Relaxed structures: Mn6FeGaN2

One point defect at a time was put into Mn6FeGaN2: Ga-on-Mn antisite; Ga-on-Fe antisite; Ga vacancy. The perfect cell has 40 atoms. Its lattice was held, and the atoms relaxed.

Mn6FeGaN2 (Fm-3m), spin-polarized, relaxed in r2SCAN:
{"group": "Fm-3m", "cell": {"a": 7.865}, "sites": [["Fe", "4a", 0, 0, 0], ["Ga", "4b", 0, 0, 0.5], ["Mn", "24d", 0, 0.25, 0.25], ["N", "8c", 0.25, 0.25, 0.25]]}

Mn6FeGaN2 (Fm-3m), spin-polarized, relaxed in PBEsol:
{"group": "Fm-3m", "cell": {"a": 7.381}, "sites": [["Fe", "4a", 0, 0, 0], ["Ga", "4b", 0, 0, 0.5], ["Mn", "24d", 0, 0.25, 0.25], ["N", "8c", 0.25, 0.25, 0.25]]}

A neutral Ga-on-Mn antisite in Mn6FeGaN2 (Fm-3m), 40-atom cell, spin-polarized, relaxed in r2SCAN:
{"group": "Cmmm", "cell": {"a": 11.123, "b": 11.123, "c": 7.865}, "sites": [["Fe", "4h", 0.2494, 0, 0.5], ["Fe", "4i", 0, 0.2472, 0], ["Ga", "2a", 0, 0, 0], ["Ga", "4g", 0.2434, 0.5, 0], ["Ga", "4j", 0, 0.2512, 0.5], ["Mn", "2b", 0, 0.5, 0], ["Mn", "2c", 0, 0.5, 0.5], ["Mn", "2d", 0, 0, 0.5], ["Mn", "4e", 0.25, 0.25, 0], ["Mn", "4f", 0.25, 0.25, 0.5], ["Mn", "16r", 0.1249, 0.3748, 0.2492], ["Mn", "16r", 0.125, 0.1254, 0.2453], ["N", "4k", 0, 0, 0.2599], ["N", "4l", 0, 0.5, 0.2496], ["N", "8m", 0.25, 0.25, 0.25]]}

A neutral Ga-on-Mn antisite in Mn6FeGaN2 (Fm-3m), 40-atom cell, spin-polarized, relaxed in PBEsol (doubtful):
{"group": "Cmmm", "cell": {"a": 10.438, "b": 10.438, "c": 7.381}, "sites": [["Fe", "4h", 0.2489, 0.5, 0.5], ["Fe", "4i", 0, 0.2514, 0], ["Ga", "2a", 0, 0, 0], ["Ga", "4g", 0.2434, 0.5, 0], ["Ga", "4j", 0, 0.2522, 0.5], ["Mn", "2b", 0, 0.5, 0], ["Mn", "2c", 0, 0.5, 0.5], ["Mn", "2d", 0, 0, 0.5], ["Mn", "4e", 0.25, 0.25, 0], ["Mn", "4f", 0.25, 0.25, 0.5], ["Mn", "16r", 0.1243, 0.374, 0.2495], ["Mn", "16r", 0.1258, 0.1248, 0.2574], ["N", "4k", 0, 0, 0.2609], ["N", "4l", 0, 0.5, 0.2495], ["N", "8m", 0.25, 0.25, 0.2501]]}

A neutral Ga-on-Fe antisite in Mn6FeGaN2 (Fm-3m), 40-atom cell, spin-polarized, relaxed in r2SCAN:
{"group": "Pm-3m", "cell": {"a": 7.865}, "sites": [["Fe", "3c", 0, 0.5, 0.5], ["Ga", "1a", 0, 0, 0], ["Ga", "1b", 0.5, 0.5, 0.5], ["Ga", "3d", 0, 0, 0.5], ["Mn", "12i", 0, 0.2536, 0.2536], ["Mn", "12j", 0.2502, 0.2502, 0.5], ["N", "8g", 0.2504, 0.2504, 0.2504]]}

A neutral Ga-on-Fe antisite in Mn6FeGaN2 (Fm-3m), 40-atom cell, spin-polarized, relaxed in PBEsol (doubtful):
{"group": "Pm-3m", "cell": {"a": 7.381}, "sites": [["Fe", "3c", 0, 0.5, 0.5], ["Ga", "1a", 0, 0, 0], ["Ga", "1b", 0.5, 0.5, 0.5], ["Ga", "3d", 0, 0, 0.5], ["Mn", "12i", 0, 0.2538, 0.2538], ["Mn", "12j", 0.25, 0.25, 0.5], ["N", "8g", 0.2501, 0.2501, 0.2501]]}

A neutral Ga vacancy in Mn6FeGaN2 (Fm-3m), 40-atom cell, spin-polarized, relaxed in r2SCAN:
{"group": "Pm-3m", "cell": {"a": 7.865}, "sites": [["Fe", "1a", 0, 0, 0], ["Fe", "3c", 0, 0.5, 0.5], ["Ga", "3d", 0, 0, 0.5], ["Mn", "12i", 0, 0.2494, 0.2494], ["Mn", "12j", 0.2469, 0.2469, 0.5], ["N", "8g", 0.2517, 0.2517, 0.2517]]}

A neutral Ga vacancy in Mn6FeGaN2 (Fm-3m), 40-atom cell, spin-polarized, relaxed in PBEsol (doubtful):
{"group": "Pm-3m", "cell": {"a": 7.381}, "sites": [["Fe", "1a", 0, 0, 0], ["Fe", "3c", 0, 0.5, 0.5], ["Ga", "3d", 0, 0, 0.5], ["Mn", "12i", 0, 0.2494, 0.2494], ["Mn", "12j", 0.2487, 0.2487, 0.5], ["N", "8g", 0.2517, 0.2517, 0.2517]]}
